Relaxed point defects in MgInCrS4 (Imma)

Each is one defect in a periodic cell, named by the atoms that it adds and removes. Nearby atoms may have rearranged, and its site needn't be the most stable one. Unless it was free, the lattice is the bulk crystal's, which may come from another functional.

One In vacancy (Cr12In11Mg12S48, net moment 0.6 μB), relaxed in r2SCAN:
83
Lattice="7.3347 7.4503 0 14.6693 7.4503 -10.5841 -14.6693 0 -10.5841" pbc="T T T"
Cr 1.827 9.103 -18.529
Cr 5.489 9.295 -18.488
S 3.624 10.866 -18.546
S 3.723 7.596 -18.39
S -0.035 7.652 -18.39
Mg 7.339 13.004 -17.14
S 1.877 9.306 -16.086
S 5.448 9.339 -16.05
In 3.626 11.177 -15.864
In 3.688 7.46 -15.798
S -5.456 5.595 -15.666
S -1.901 5.557 -15.664
S 9.239 13.038 -15.636
S 12.805 13.036 -15.646
Mg 7.356 9.311 -14.537
Mg -0.003 9.38 -14.526
S -3.618 7.3 -13.354
S -3.708 4.032 -13.192
Cr -1.836 5.61 -13.235
Cr 1.841 5.596 -13.214
Cr -5.519 5.79 -13.221
S 7.357 7.212 -13.193
S 0.014 7.263 -13.209
S 3.674 7.253 -13.212
S 7.339 11.406 -13.203
S 11.01 11.393 -13.242
S 14.666 11.361 -13.222
Cr 12.84 13.037 -13.227
S -7.265 4.035 -13.108
Mg -11.062 1.82 -11.893
Mg 11.053 9.3 -11.881
Mg 3.644 9.379 -11.88
S -1.762 5.611 -10.805
S 1.777 5.616 -10.784
S 5.509 5.631 -10.794
S 16.411 12.859 -10.797
S -5.517 6.358 -10.727
In -0.003 3.727 -10.59
In 7.376 7.416 -10.58
In 0.021 7.498 -10.594
In 14.446 11.135 -10.637
In -7.59 3.795 -10.539
S -12.911 1.011 -10.427
S 12.933 9.195 -10.375
S 5.565 9.299 -10.392
S 9.125 9.294 -10.392
S 1.716 9.5 -10.378
S -9.185 1.824 -10.343
Mg -3.645 5.631 -9.289
Mg 18.381 12.953 -9.339
Mg 3.642 5.571 -9.235
S 14.753 10.846 -8.076
S 0.016 3.5 -7.976
S 7.338 7.644 -7.974
S 11.017 7.624 -7.97
S 0.017 7.677 -7.97
Cr 12.907 9.217 -8.028
Cr 5.499 9.313 -7.966
Cr 9.195 9.297 -7.962
Cr -5.507 1.896 -7.948
S -7.354 3.52 -7.948
S -3.67 3.537 -7.938
S 3.651 7.686 -7.938
S 11.046 10.921 -7.935
Mg 7.345 5.522 -6.651
Mg 0.013 5.584 -6.617
S -5.444 1.865 -5.511
S -1.898 1.866 -5.54
S 9.244 9.309 -5.541
S 12.82 9.325 -5.542
In 11.032 7.45 -5.371
In -3.66 3.73 -5.294
In 3.697 3.708 -5.295
In 3.676 7.436 -5.297
S 1.899 5.567 -5.083
S 5.463 5.567 -5.093
Mg 0.003 1.846 -4.035
S 3.658 7.222 -2.667
S 7.307 7.253 -2.747
S 3.688 3.916 -2.649
Cr 1.848 5.546 -2.643
Cr 5.546 5.647 -2.609
S 5.621 5.761 -0.192
